Relaxed surfaces of Mn2CrSbO6 (P21/c)

Miller indices refer to the conventional cell with roughly a = 5.2 Å, b = 5.4 Å, c = 9.2 Å, beta = 124.3°. A slab's termination, or an adsorbate's site, needn't be the most stable one. Unless it was free, the lattice is the bulk crystal's, which may come from another functional.

A (101) slab with H added as an adsorbate (12 Cr, 1 H, 24 Mn, 72 O and 12 Sb atoms, net moment 1 μB), relaxed in r2SCAN+U with the first 36 atoms held:
121
Lattice="5.3748 0 0 0 25.7166 0 0 0 24.3058" pbc="T T F"
O 2.536 12.707 6.103
O 2.788 25.478 6.144
O 3.744 22.611 6.611
O 4.069 9.635 6.696
O 1.557 9.709 6.747
Sb 2.771 1.55 6.811
Mn 2.889 11.027 6.771
Sb 2.677 14.475 6.837
O 1.249 22.334 6.841
Mn 2.37 23.817 6.846
O 4.146 6.947 7.201
O 4.11 19.836 7.225
Cr 2.8 8.365 7.259
Cr 2.68 21.193 7.266
Mn 3.119 5.314 7.545
O 1.681 6.63 7.487
O 1.643 19.448 7.502
O 4.905 4.604 7.648
Mn 3.091 18.17 7.562
O 4.872 17.473 7.662
O 4.196 14.278 8.124
O 4.227 1.404 8.165
Mn 0.081 9.678 8.156
Mn 5.121 22.552 8.175
O 1.493 1.182 8.313
O 2.344 3.859 8.353
O 1.459 14.042 8.369
O 2.321 16.709 8.372
Sb 0.064 6.312 8.55
Sb 0.024 19.184 8.57
Mn 0.311 3.012 8.689
O 3.827 11.602 8.679
Mn 0.267 15.883 8.713
Cr 5.352 12.849 8.838
O 3.967 24.389 8.798
Cr 0.022 25.7 8.834
O 1.233 24.149 8.844
O 2.894 8.982 9.081
O 1.075 11.27 9.096
O 2.96 21.835 9.081
O 0.271 8.033 9.521
O 0.265 20.897 9.551
O 3.762 5.87 9.672
O 3.727 18.739 9.687
Mn 2.938 1.288 9.964
O 1.076 5.473 10.015
Mn 2.926 14.132 9.992
O 1.044 18.326 10.029
Sb 2.704 10.712 10.062
Sb 2.708 23.576 10.06
Cr 2.639 4.31 10.247
Mn 2.336 7.399 10.287
Cr 2.621 17.171 10.258
Mn 2.317 20.263 10.296
O 4.218 3.078 10.441
O 4.235 15.98 10.432
O 1.523 2.726 10.612
O 5.131 0.517 10.69
O 5.084 13.391 10.679
O 1.54 15.578 10.698
O 4.252 10.251 11.169
O 2.43 12.421 11.195
O 4.206 23.086 11.233
O 2.442 25.292 11.158
O 1.584 9.815 11.443
O 1.527 22.728 11.403
Mn 5.016 5.55 11.55
Cr 5.33 8.643 11.578
Mn 5.015 18.395 11.575
Cr 5.319 21.503 11.593
Sb 0.026 2.236 11.787
O 3.761 7.469 11.812
Sb 5.364 15.081 11.802
O 3.759 20.339 11.826
Mn 0.279 11.662 11.885
Mn 0.249 24.525 11.886
O 1.062 7.069 12.152
O 1.065 19.938 12.174
O 2.963 4.908 12.293
O 2.945 17.794 12.299
O 0.282 3.973 12.764
O 0.205 16.811 12.815
O 3.815 14.546 12.892
Cr 2.713 0.112 13.015
O 3.923 1.661 13
Cr 2.701 12.94 13.049
O 1.281 1.417 13.051
O 1.175 14.212 13.119
Mn 2.995 9.933 13.16
Mn 2.997 22.805 13.159
Sb 2.732 6.627 13.273
Sb 2.746 19.508 13.293
O 5.023 9.083 13.452
O 4.201 11.777 13.525
Mn 2.494 16.099 13.543
O 5.028 21.965 13.484
O 4.184 24.633 13.538
Mn 2.445 3.264 13.672
O 1.551 11.507 13.725
O 1.542 24.404 13.682
O 2.206 8.327 14.189
O 2.212 21.213 14.196
O 4.349 6.356 14.342
Mn 0.424 7.635 14.284
Mn 0.425 20.513 14.295
O 4.357 19.217 14.369
Cr 0.008 4.616 14.579
O 1.442 5.965 14.616
Cr 0.106 17.477 14.637
O 1.455 18.863 14.642
Mn 5.071 1.992 15.001
O 3.951 3.474 15.006
Sb 0.087 24.262 15.04
Sb 0.063 11.269 15.063
Mn 0.042 14.657 15.056
O 3.983 16.292 15.118
O 1.07 3.195 15.236
O 1.293 16.212 15.234
O 0.113 0.331 15.71
H 3.329 16.498 15.802
O 0.063 12.953 15.917

A (101) slab (12 Cr, 24 Mn, 72 O and 12 Sb atoms), relaxed in r2SCAN+U with the first 36 atoms held:
120
Lattice="5.3748 0 0 0 25.7166 0 0 0 24.3058" pbc="T T F"
O 2.536 12.707 6.103
O 2.788 25.478 6.144
O 3.744 22.611 6.611
O 4.069 9.635 6.696
O 1.557 9.709 6.747
Sb 2.771 1.55 6.811
Mn 2.889 11.027 6.771
Sb 2.677 14.475 6.837
O 1.249 22.334 6.841
Mn 2.37 23.817 6.846
O 4.146 6.947 7.201
O 4.11 19.836 7.225
Cr 2.8 8.365 7.259
Cr 2.68 21.193 7.266
Mn 3.119 5.314 7.545
O 1.681 6.63 7.487
O 1.643 19.448 7.502
O 4.905 4.604 7.648
Mn 3.091 18.17 7.562
O 4.872 17.473 7.662
O 4.196 14.278 8.124
O 4.227 1.404 8.165
Mn 0.081 9.678 8.156
Mn 5.121 22.552 8.175
O 1.493 1.182 8.313
O 2.344 3.859 8.353
O 1.459 14.042 8.369
O 2.321 16.709 8.372
Sb 0.064 6.312 8.55
Sb 0.024 19.184 8.57
Mn 0.311 3.012 8.689
O 3.827 11.602 8.679
Mn 0.267 15.883 8.713
Cr 5.352 12.849 8.838
O 3.967 24.389 8.798
Cr 0.022 25.7 8.834
O 1.233 24.15 8.843
O 2.895 8.98 9.081
O 1.071 11.268 9.105
O 2.957 21.835 9.081
O 0.272 8.033 9.525
O 0.259 20.898 9.551
O 3.765 5.871 9.676
O 3.729 18.735 9.692
Mn 2.938 1.285 9.964
O 1.079 5.476 10.017
Mn 2.921 14.143 9.978
O 1.043 18.329 10.028
Sb 2.71 10.71 10.059
Sb 2.705 23.574 10.061
Cr 2.64 4.309 10.248
Mn 2.339 7.398 10.292
Cr 2.612 17.17 10.266
Mn 2.312 20.264 10.298
O 4.219 3.079 10.443
O 4.199 15.947 10.458
O 1.524 2.727 10.612
O 1.505 15.589 10.633
O 5.132 0.515 10.691
O 5.087 13.392 10.687
O 4.257 10.245 11.166
O 2.448 12.425 11.178
O 4.199 23.081 11.237
O 2.442 25.29 11.158
O 1.591 9.817 11.444
O 1.519 22.725 11.401
Mn 5.02 5.549 11.552
Cr 5.337 8.645 11.588
Mn 4.999 18.405 11.568
Cr 5.308 21.497 11.6
Sb 0.027 2.232 11.788
O 3.763 7.479 11.822
Mn 0.287 11.662 11.846
Sb 0.009 15.093 11.803
O 3.738 20.338 11.835
Mn 0.244 24.518 11.887
O 1.065 7.071 12.159
O 1.049 19.933 12.169
O 2.968 4.912 12.295
O 2.947 17.77 12.31
O 0.286 3.972 12.765
O 0.268 16.832 12.782
Cr 2.713 0.104 13.016
O 3.926 1.656 13.002
Cr 2.715 12.961 13.025
O 3.913 14.523 13.021
O 1.285 1.416 13.05
O 1.272 14.268 13.054
Mn 3.005 9.924 13.156
Mn 2.989 22.784 13.164
Sb 2.737 6.626 13.28
Sb 2.717 19.483 13.294
O 5.037 9.098 13.474
O 4.193 11.761 13.503
O 5.023 21.956 13.492
O 4.179 24.622 13.537
Mn 2.447 3.258 13.671
O 1.551 11.536 13.687
Mn 2.427 16.112 13.685
O 1.539 24.398 13.681
O 2.214 8.33 14.196
O 2.196 21.193 14.201
O 4.355 6.358 14.346
Mn 0.43 7.638 14.291
Mn 0.413 20.497 14.305
O 4.337 19.218 14.358
Cr 0.012 4.614 14.581
O 1.447 5.966 14.621
Cr 5.369 17.472 14.598
O 1.428 18.827 14.637
Mn 5.07 1.989 15.001
O 3.954 3.474 15.004
Sb 0.078 11.392 15.02
Mn 5.048 14.847 15.012
O 3.934 16.336 15.021
Sb 0.084 24.254 15.039
O 1.072 3.191 15.236
O 1.052 16.047 15.25
O 0.109 0.326 15.704
O 0.084 13.18 15.696
